Relaxed structures: I-43m Ca4Al6O13(100) on I-43m Li3NbO4(100)

1 cell of Ca4Al6O13(100) on 1 of Li3NbO4(100), with [001] along [001]; the film is strained by −4.8% and −4.8% in the plane and +4.9% along its normal. The learned potential PET-MAD placed the film on the substrate, for up to three pairs of terminations. DFT then relaxed up to 6 Å on each side of the interface, with the rest of the substrate held and the rest of the film rigid, and the same atoms of each slab alone.

The interface (30 Al, 20 Ca, 60 Li, 20 Nb and 145 O atoms), relaxed in r2SCAN+rVV10:
275
Lattice="8.3594 0 0 0 8.3594 0 0 0 57.6" pbc="T T F"
O 5.087 5.08 7.141
Li 3.192 0.909 7.239
O 5.178 1.194 7.206
Li 0.918 3.193 7.243
O 7.164 3.179 7.207
O 3.274 3.271 7.152
O 1.199 5.178 7.209
Li 7.44 5.166 7.237
O 3.184 7.162 7.204
Li 5.168 7.451 7.237
Li 7.304 1.058 7.262
Li 1.058 7.301 7.266
O 1.038 1.033 7.391
O 7.321 7.318 7.389
Nb 5.292 3.066 7.481
Nb 3.071 5.291 7.482
Nb 1.186 1.184 9.234
Nb 7.175 7.173 9.232
O 5.226 3.132 9.33
O 3.135 5.228 9.33
O 3.052 1.031 9.393
Li 5.063 0.999 9.413
O 1.033 3.051 9.392
Li 7.359 3.295 9.412
Li 1 5.065 9.41
O 7.325 5.308 9.392
O 5.309 7.326 9.392
Li 3.296 7.358 9.414
O 7.407 0.953 9.46
O 0.954 7.404 9.46
Li 3.157 3.155 9.58
Li 5.204 5.2 9.585
Li 5.197 3.16 11.345
Li 3.16 5.199 11.345
O 0.947 0.946 11.38
Li 3.287 1 11.432
Li 1.003 3.285 11.429
Li 7.357 5.072 11.432
Li 5.074 7.355 11.431
O 7.413 7.413 11.382
O 5.316 1.031 11.457
O 7.328 3.043 11.456
O 1.031 5.316 11.458
O 3.044 7.327 11.458
Nb 7.181 1.179 11.6
O 3.149 3.149 11.559
O 5.21 5.21 11.559
Nb 1.179 7.181 11.6
Nb 3.001 3.001 13.423
Nb 5.358 5.358 13.423
O 7.329 1.031 13.464
O 1.031 7.329 13.464
Li 5.191 0.886 13.591
O 3.149 1.137 13.571
O 1.137 3.149 13.571
O 5.133 3.227 13.648
Li 7.473 3.169 13.591
O 3.227 5.133 13.648
Li 0.886 5.191 13.591
O 7.222 5.21 13.571
O 5.21 7.222 13.571
Li 3.169 7.473 13.591
Li 1.011 1.011 13.715
Li 7.349 7.349 13.715
Li 7.349 1.011 15.488
Li 1.011 7.349 15.488
Li 3.169 0.886 15.612
O 5.21 1.137 15.632
O 7.222 3.149 15.632
Li 0.886 3.169 15.612
O 3.227 3.227 15.554
O 5.133 5.133 15.554
O 1.137 5.21 15.632
Li 7.473 5.191 15.612
O 3.149 7.222 15.632
Li 5.191 7.473 15.612
O 1.031 1.031 15.739
O 7.329 7.329 15.739
Nb 5.358 3.001 15.78
Nb 3.001 5.358 15.78
Nb 1.179 1.179 17.602
O 5.21 3.149 17.644
O 3.149 5.21 17.644
Nb 7.181 7.181 17.602
O 3.042 1.031 17.75
Li 5.066 1.011 17.77
O 7.406 0.953 17.828
O 1.031 3.042 17.75
Li 7.349 3.293 17.77
Li 1.011 5.066 17.77
O 7.329 5.317 17.75
Li 3.293 7.349 17.77
O 5.317 7.329 17.75
O 0.953 7.406 17.828
Li 3.169 3.169 17.895
Li 5.191 5.191 17.895
O 0.953 0.953 19.734
Li 5.191 3.169 19.667
Li 3.169 5.191 19.667
O 7.406 7.406 19.734
Li 3.293 1.011 19.792
O 5.317 1.031 19.812
O 7.329 3.042 19.812
Li 1.011 3.293 19.792
Li 7.349 5.066 19.792
O 1.031 5.317 19.812
O 3.042 7.329 19.812
Li 5.066 7.349 19.792
O 3.149 3.149 19.918
O 5.21 5.21 19.918
Nb 7.181 1.179 19.96
Nb 1.179 7.181 19.96
O 7.344 1.034 21.82
Nb 3.013 3.005 21.782
Nb 5.345 5.361 21.785
O 1.039 7.341 21.822
O 1.143 3.135 21.947
Li 7.463 3.182 21.945
Li 0.917 5.178 21.946
O 7.217 5.214 21.918
O 5.204 7.229 21.929
Li 5.18 0.909 21.961
Li 1.043 1.027 22.05
O 3.148 1.139 21.954
O 5.128 3.224 22.004
O 3.214 5.126 22.006
Li 7.343 7.337 22.01
Li 3.174 7.474 21.963
Li 7.341 1.072 23.753
Li 1.075 7.366 23.787
O 3.231 3.224 23.927
O 5.121 5.139 23.885
Li 7.494 5.164 23.904
O 5.245 1.161 24.017
Li 0.915 3.145 23.998
O 7.214 3.155 23.98
O 1.133 5.207 23.997
O 3.144 7.205 24.02
O 7.37 7.354 24.016
Li 5.152 7.496 23.972
Li 3.177 0.896 24.086
O 1.042 1.01 24.229
Nb 5.329 3.031 24.174
Nb 2.992 5.336 24.183
Nb 7.237 7.184 25.836
Li 7.331 3.435 25.936
O 5.3 3.21 26.034
O 3.148 5.221 26.037
O 3.081 0.965 26.114
Nb 1.073 1.196 26.097
O 7.31 5.343 26.076
O 5.407 7.403 26.089
Li 5.344 1.079 26.224
O 0.878 3.029 26.162
Li 3.456 7.177 26.161
Li 0.929 5.029 26.319
O 0.791 7.394 26.435
O 7.436 0.905 26.451
Li 5.312 5.281 26.634
Li 3.347 3.42 26.655
Al 3.274 0.721 27.853
O 1.565 1.101 28.201
O 3.323 7.371 28.172
O 4.864 1.282 28.32
Ca 7.349 1.479 28.647
O 3.184 3.441 28.636
O 0.358 4.881 28.703
O 5.724 5.782 28.726
Ca 1.133 7.15 28.694
Al 4.55 2.634 29.383
Al 7.012 4.781 29.381
Al 4.245 6.498 29.361
Al 1.894 4.284 29.487
O 6.208 3.212 29.624
O 8.298 0.122 30.092
O 2.847 5.649 30.146
O 4.742 7.461 30.767
O 1.191 3.51 30.901
O 3.937 1.976 30.952
Ca 1.525 1.345 31.12
O 7.265 5.246 31.061
Ca 6.912 7.396 31.268
Al 4.339 0.463 31.767
Al 0.159 4.441 31.97
Ca 3.201 5.859 32.492
Ca 5.503 3.229 32.583
O 3.069 8.104 32.721
O 5.639 0.962 32.795
O 7.62 3.418 33.045
O 1.081 5.54 32.975
O 7.406 7.433 33.35
O 1.353 1.556 33.353
Al 6.42 0.236 34.195
Al 2.338 0.391 34.191
Al 0.121 2.45 34.181
O 4.381 4.494 34.189
Al 0.277 6.535 34.178
O 7.32 1.463 35.026
O 1.445 7.517 35.019
O 3.309 1.174 35.413
O 5.447 7.808 35.412
O 0.904 3.26 35.511
O 7.857 5.739 35.519
Ca 3.09 3.348 35.689
Ca 5.67 5.636 35.695
Al 4.377 0.311 36.489
Al 0.199 4.496 36.488
Ca 7.41 1.604 37.293
Ca 1.341 7.382 37.286
O 7.315 3.791 37.456
O 1.438 5.196 37.465
O 5.238 1.381 37.565
O 3.516 7.599 37.565
O 3.227 3.253 37.956
O 5.533 5.736 37.959
O 0.201 0.314 38.795
Al 4.456 2.356 38.784
Al 2.241 4.415 38.801
Al 6.518 4.57 38.797
Al 4.301 6.63 38.787
O 5.624 3.338 39.624
O 3.14 5.642 39.632
O 1.267 3.628 40.018
O 7.489 5.354 40.019
O 3.677 1.56 40.125
O 5.083 7.44 40.117
Ca 1.49 1.456 40.301
Ca 7.27 7.527 40.295
Al 4.379 0.316 41.094
Al 0.198 4.491 41.095
Ca 5.521 3.202 41.892
Ca 3.23 5.783 41.899
O 5.618 1.016 42.071
O 3.136 7.971 42.062
O 7.695 3.42 42.17
O 1.058 5.561 42.171
O 1.353 1.556 42.564
O 7.406 7.433 42.561
Al 6.42 0.236 43.406
Al 2.338 0.391 43.403
Al 0.121 2.45 43.393
O 4.381 4.494 43.401
Al 0.277 6.535 43.39
O 7.32 1.463 44.238
O 1.445 7.517 44.23
O 7.675 5.66 44.528
O 0.946 3.261 44.722
O 5.527 7.825 44.668
O 3.177 1.012 44.82
Ca 3.149 3.28 45.027
Ca 5.577 5.631 45.156
Al 0.122 4.548 45.541
Al 4.452 0.249 45.766
O 1.349 5.402 46.422
Ca 1.749 7.599 46.379
Ca 7.208 1.622 46.5
O 7.136 3.921 46.46
O 4.978 1.567 46.742
O 4.009 7.237 46.762
O 3.324 3.707 47.364
O 0.367 0.389 47.786
Al 2.001 4.747 47.897
Al 4.467 2.54 48.14
Al 6.947 4.319 48.175
O 5.984 5.779 48.239
Al 4.415 6.612 48.408
O 0.394 4.3 48.733
O 6.071 2.942 48.771
O 2.659 6.11 48.762
O 3.272 1.885 49.278
Ca 0.925 1.954 49.279
Ca 0.491 7.012 49.295
O 4.606 7.761 49.703
Al 3.242 0.329 50.017
O 1.609 0.117 50.484

The strained slab of I-43m Ca4Al6O13(100) alone (30 Al, 20 Ca and 65 O atoms), relaxed in r2SCAN+rVV10:
115
Lattice="8.3594 0 0 0 8.3594 0 0 0 38.4" pbc="T T F"
O 1.273 0.776 7.64
O 4.625 1.426 8.116
Al 2.9 1.032 8.219
Ca 7.774 1.67 8.602
Ca 1.041 7.151 8.766
O 0.308 4.78 8.996
O 2.709 2.722 9.131
O 5.822 6.074 9.115
O 3.115 7.841 9.124
Al 4.549 2.469 9.508
O 6.15 3.221 9.576
Al 6.927 4.811 9.628
Al 4.257 6.618 9.734
Al 1.823 4.138 9.782
O 0.041 0.251 10.189
O 3.043 5.357 10.177
O 4.141 1.856 11.155
O 1.191 3.505 11.283
O 7.204 5.172 11.339
O 4.795 7.248 11.316
Ca 1.667 1.335 11.413
Ca 7.035 7.399 11.451
Al 4.402 0.394 12.093
Al 0.124 4.45 12.28
Ca 3.249 5.849 12.756
Ca 5.498 3.239 12.857
O 3.043 8.123 12.983
O 5.639 1 13.121
O 1.079 5.6 13.197
O 7.595 3.464 13.385
O 1.352 1.558 13.627
O 7.405 7.435 13.624
Al 6.419 0.238 14.469
Al 2.337 0.393 14.465
Al 0.12 2.452 14.456
O 4.379 4.496 14.463
Al 0.275 6.538 14.453
O 7.318 1.465 15.301
O 1.443 7.519 15.293
O 3.308 1.176 15.687
O 5.445 7.81 15.687
O 0.902 3.262 15.786
O 7.855 5.742 15.793
Ca 3.088 3.35 15.964
Ca 5.669 5.638 15.969
Al 4.376 0.313 16.763
Al 0.198 4.498 16.762
Ca 7.409 1.606 17.567
Ca 1.34 7.384 17.56
O 7.314 3.794 17.731
O 1.437 5.198 17.739
O 5.237 1.383 17.839
O 3.514 7.602 17.839
O 3.225 3.256 18.23
O 5.531 5.738 18.233
O 0.199 0.317 19.069
Al 4.455 2.358 19.058
Al 2.239 4.418 19.075
Al 6.516 4.572 19.071
Al 4.299 6.632 19.061
O 5.623 3.34 19.899
O 3.139 5.645 19.907
O 1.266 3.631 20.292
O 7.487 5.356 20.293
O 3.676 1.562 20.399
O 5.082 7.442 20.391
Ca 1.489 1.459 20.575
Ca 7.268 7.529 20.57
Al 4.377 0.318 21.368
Al 0.196 4.493 21.369
Ca 5.52 3.204 22.166
Ca 3.229 5.785 22.173
O 5.616 1.018 22.345
O 3.134 7.973 22.336
O 7.694 3.422 22.445
O 1.057 5.563 22.445
O 1.352 1.558 22.839
O 7.405 7.435 22.836
Al 6.419 0.238 23.681
Al 2.337 0.393 23.677
Al 0.12 2.452 23.667
O 4.379 4.496 23.675
Al 0.275 6.538 23.664
O 7.318 1.465 24.512
O 1.443 7.519 24.504
O 7.673 5.663 24.802
O 5.526 7.827 24.942
O 0.944 3.264 24.997
O 3.176 1.015 25.094
Ca 3.148 3.282 25.301
Ca 5.576 5.633 25.431
Al 0.121 4.55 25.816
Al 4.45 0.251 26.041
O 7.135 3.923 26.735
O 1.347 5.404 26.697
Ca 1.747 7.601 26.653
Ca 7.207 1.624 26.775
O 4.977 1.569 27.016
O 4.007 7.239 27.036
O 3.322 3.709 27.638
O 0.366 0.391 28.06
Al 1.999 4.749 28.172
Al 4.465 2.542 28.414
Al 6.946 4.322 28.449
O 5.983 5.782 28.513
Al 4.413 6.614 28.683
O 6.07 2.945 29.045
O 0.392 4.302 29.008
O 2.658 6.112 29.037
O 3.27 1.887 29.552
Ca 0.923 1.956 29.553
Ca 0.49 7.014 29.569
O 4.604 7.763 29.977
Al 3.24 0.331 30.292
O 1.607 0.119 30.759
